Relaxed structures: R-3m LaCuO2(11-20) on P42/mnm TiO2(100)

2 cells of LaCuO2(11-20) on 6 of TiO2(100), with [2-201] along [01-2]; the film is strained by +5.0% and +3.7% in the plane and −3.6% along its normal. The learned potential PET-MAD placed the film on the substrate, for up to three pairs of terminations. DFT then relaxed up to 6 Å on each side of the interface, with the rest of the substrate held and the rest of the film rigid, and the same atoms of each slab alone.

The interface (20 Cu, 20 La, 136 O and 48 Ti atoms), relaxed in r2SCAN+rVV10:
224
Lattice="5.9148 4.5875 0 -5.9148 9.175 0 0 0 50.4" pbc="T T F"
O -0.002 1.715 6.963
O -2.959 6.302 6.963
O -0.002 6.302 6.963
O 2.956 6.302 6.963
O -2.959 10.89 6.963
O -0.002 10.89 6.963
Ti 1.475 2.211 7.938
Ti -1.482 6.798 7.938
Ti 1.475 6.798 7.938
Ti 4.433 6.798 7.938
Ti -1.482 11.386 7.938
Ti 1.475 11.386 7.938
O 0.003 3.413 8.72
O 2.96 3.413 8.72
O -2.955 8 8.72
O 0.003 8 8.72
O 2.96 8 8.72
O 0.003 12.588 8.72
O -1.478 5.592 9.306
O 1.48 5.592 9.306
O 4.437 5.592 9.306
O -4.435 10.18 9.306
O -1.478 10.18 9.306
O 1.48 10.18 9.306
Ti -0.01 4.555 10.18
Ti 2.948 4.555 10.18
Ti -2.967 9.142 10.18
Ti -0.01 9.142 10.18
Ti 2.948 9.142 10.18
Ti -0.01 13.73 10.18
O -1.479 3.74 11.075
O 1.478 3.74 11.075
O 4.436 3.74 11.075
O -4.437 8.327 11.075
O -1.479 8.327 11.075
O 1.478 8.327 11.075
O 0.001 1.45 11.589
O -2.957 6.037 11.589
O 0 6.037 11.589
O 2.958 6.037 11.589
O -2.957 10.625 11.589
O 0 10.625 11.589
Ti -1.479 2.294 12.493
Ti 1.479 2.294 12.493
Ti -4.436 6.881 12.493
Ti -1.479 6.881 12.493
Ti 1.479 6.881 12.493
Ti -1.479 11.469 12.493
O 0 3.192 13.391
O 2.957 3.192 13.391
O -2.957 7.779 13.391
O 0 7.779 13.391
O 2.957 7.779 13.391
O 0 12.367 13.391
O -1.479 5.485 13.889
O 1.479 5.485 13.889
O 4.436 5.485 13.889
O -4.436 10.073 13.889
O -1.479 10.073 13.889
O 1.479 10.073 13.889
Ti 0 0 14.787
Ti -2.957 4.588 14.787
Ti 0 4.588 14.787
Ti 2.957 4.587 14.787
Ti -2.957 9.175 14.787
Ti 0 9.175 14.787
O -1.479 3.689 15.685
O 1.479 3.689 15.685
O 4.436 3.689 15.685
O -4.436 8.277 15.685
O -1.479 8.277 15.685
O 1.479 8.277 15.685
O 0 1.396 16.183
O -2.957 5.983 16.183
O 0 5.983 16.183
O 2.957 5.983 16.183
O -2.957 10.571 16.183
O 0 10.571 16.183
Ti -1.479 2.294 17.081
Ti 1.479 2.294 17.081
Ti -4.436 6.881 17.081
Ti -1.479 6.881 17.081
Ti 1.479 6.881 17.081
Ti -1.479 11.469 17.081
O 0 3.192 17.979
O 2.957 3.192 17.979
O -2.957 7.779 17.979
O 0 7.779 17.979
O 2.957 7.779 17.979
O 0 12.367 17.979
O -1.479 5.485 18.477
O 1.479 5.485 18.477
O 4.436 5.485 18.477
O -4.436 10.073 18.477
O -1.479 10.073 18.477
O 1.479 10.073 18.477
Ti 0 0 19.375
Ti -2.957 4.588 19.375
Ti 0 4.588 19.375
Ti 2.957 4.587 19.375
Ti -2.957 9.175 19.375
Ti 0 9.175 19.375
O -1.467 3.742 20.293
O 1.486 3.73 20.309
O 4.438 3.717 20.319
O -4.456 8.301 20.303
O -1.486 8.309 20.269
O 1.481 8.32 20.263
O 0.008 1.448 20.788
O -2.99 5.994 20.824
O -0.008 6.035 20.757
O 2.982 6.042 20.764
O -2.952 10.584 20.838
O -0.007 10.582 20.85
Ti 1.478 6.891 21.617
Ti -1.477 2.31 21.664
Ti 1.463 2.269 21.679
Ti -1.481 6.845 21.659
Ti -1.474 11.448 21.7
Ti 1.47 11.433 21.729
O -2.98 7.889 22.533
O -0.006 7.902 22.52
O 0.017 3.292 22.627
O 2.95 3.257 22.611
O 2.978 7.895 22.555
O -0.013 12.447 22.673
O 1.487 5.671 23.006
O -1.449 5.69 23.12
O 4.457 5.673 23.096
O -4.482 10.246 23.167
O -1.488 10.258 23.23
O 1.483 10.252 23.257
Ti 2.965 4.618 23.789
Ti -0.018 4.577 23.934
Ti -2.944 9.126 23.854
Ti -0.008 9.005 23.977
Ti 2.916 9.058 23.967
Ti 0.02 13.694 24.013
O -1.548 8.346 24.829
O 1.466 8.3 24.81
O -1.465 4.111 24.959
O 4.38 4.218 25.023
O 1.541 4.364 24.995
O -4.381 8.612 25.004
La -2.842 7.517 27.066
O 1.937 10.062 27.143
La 2.95 4.99 27.186
Cu 0.165 9.806 27.283
O 4.178 6.963 27.447
O -1.587 9.49 27.444
Cu 0.018 2.673 27.552
O 1.765 3.017 27.584
La 3.011 8.555 28.718
O -1.78 6.275 28.825
O -3.992 8.551 28.833
O 4.182 3.932 28.896
Cu 0.036 6.262 28.899
O 1.848 6.256 28.889
La -2.827 10.827 28.884
Cu 0.094 13.137 28.888
O -1.778 2.823 30.73
Cu 0.064 2.839 30.721
La 3.037 5.133 30.742
La -2.894 7.376 30.72
Cu 0.087 9.656 30.741
O 1.919 9.694 30.704
O 1.902 2.86 30.806
O -1.745 9.623 30.805
O 4.139 3.95 32.567
O -1.776 6.243 32.567
Cu 0.069 6.256 32.566
O 1.914 6.264 32.568
La 3.028 8.548 32.568
O -4.001 8.558 32.568
La -2.887 10.841 32.568
Cu 0.069 13.137 32.566
O -1.776 2.803 34.414
Cu 0.069 2.816 34.412
O 1.914 2.824 34.414
La 3.028 5.107 34.414
La -2.887 7.401 34.414
O -1.776 9.684 34.414
Cu 0.069 9.697 34.412
O 1.914 9.705 34.414
O 4.139 3.95 36.26
O -1.776 6.243 36.26
Cu 0.069 6.256 36.259
O 1.914 6.264 36.261
La 3.028 8.548 36.261
O -4.001 8.558 36.261
La -2.887 10.841 36.261
Cu 0.069 13.137 36.259
O -1.776 2.803 38.106
Cu 0.069 2.816 38.105
O 1.914 2.824 38.107
La 3.028 5.107 38.107
La -2.887 7.401 38.107
O -1.776 9.684 38.106
Cu 0.069 9.697 38.105
O 1.914 9.705 38.107
O 4.127 3.938 39.935
O -1.788 6.232 39.935
O 1.929 6.277 39.933
La 3.033 8.549 39.894
O -3.986 8.571 39.933
La -2.882 10.843 39.894
Cu 0.07 6.257 39.964
Cu 0.07 13.138 39.964
O -1.758 2.845 41.802
Cu 0.073 2.814 41.758
O 1.904 2.784 41.807
O -1.758 9.726 41.802
Cu 0.073 9.696 41.758
O 1.904 9.665 41.807
La 3.026 5.109 41.877
La -2.889 7.402 41.877
O 4.196 3.641 43.345
O -1.719 5.935 43.345
Cu 0.07 6.261 43.255
O 1.858 6.581 43.334
O -4.057 8.875 43.334
Cu 0.07 13.142 43.255
La 3.037 8.55 43.474
La -2.878 10.844 43.474

The strained slab of R-3m LaCuO2(11-20) alone (20 Cu, 20 La and 40 O atoms), relaxed in r2SCAN+rVV10:
80
Lattice="5.9148 4.5875 0 -5.9148 9.175 0 0 0 30.24" pbc="T T F"
La 3.04 5.101 6.981
La -2.876 7.394 6.981
O 1.856 3.125 7.104
O 4.209 7.084 7.104
O -1.707 9.378 7.104
O 1.856 10.006 7.105
Cu 0.075 2.811 7.168
Cu 0.075 9.693 7.169
O 4.167 3.965 8.64
O 1.897 6.234 8.631
O -1.748 6.259 8.639
O -4.018 8.527 8.631
La 3.029 8.541 8.569
La -2.887 10.835 8.569
Cu 0.075 6.245 8.677
Cu 0.075 13.126 8.678
O -1.781 2.779 10.52
Cu 0.068 2.806 10.486
O 1.916 2.833 10.519
La 3.023 5.099 10.549
La -2.891 7.392 10.549
O -1.781 9.661 10.52
Cu 0.068 9.688 10.486
O 1.917 9.715 10.52
O 4.136 3.942 12.35
O -1.779 6.235 12.35
Cu 0.065 6.248 12.348
Cu 0.066 13.129 12.348
O 1.91 6.256 12.35
O -4.005 8.55 12.35
La 3.024 8.54 12.35
La -2.891 10.834 12.35
O -1.779 2.795 14.196
Cu 0.066 2.808 14.195
O 1.91 2.816 14.197
La 3.024 5.099 14.197
La -2.891 7.393 14.197
O -1.779 9.676 14.196
Cu 0.065 9.689 14.195
O 1.91 9.697 14.197
O 4.136 3.942 16.043
O -1.779 6.235 16.043
Cu 0.065 6.248 16.041
O 1.91 6.256 16.043
O -4.005 8.55 16.043
La 3.024 8.54 16.043
La -2.891 10.834 16.043
Cu 0.066 13.129 16.041
O -1.779 2.795 17.889
Cu 0.066 2.808 17.888
O 1.91 2.816 17.89
La 3.024 5.099 17.89
La -2.891 7.393 17.89
O -1.779 9.676 17.889
Cu 0.065 9.689 17.888
O 1.91 9.697 17.89
O 4.123 3.93 19.718
O -1.792 6.224 19.718
Cu 0.067 6.249 19.747
O 1.925 6.269 19.716
La 3.03 8.541 19.677
O -3.99 8.563 19.716
La -2.885 10.835 19.677
Cu 0.067 13.13 19.747
Cu 0.07 2.806 21.541
Cu 0.069 9.688 21.541
O -1.761 2.837 21.584
O 1.9 2.776 21.589
O -1.761 9.718 21.584
O 1.9 9.657 21.589
La 3.023 5.101 21.66
La -2.892 7.394 21.66
Cu 0.066 6.253 23.038
Cu 0.066 13.134 23.038
O 4.192 3.633 23.128
O -1.723 5.927 23.128
O 1.855 6.573 23.117
O -4.06 8.867 23.117
La 3.034 8.542 23.257
La -2.881 10.836 23.257
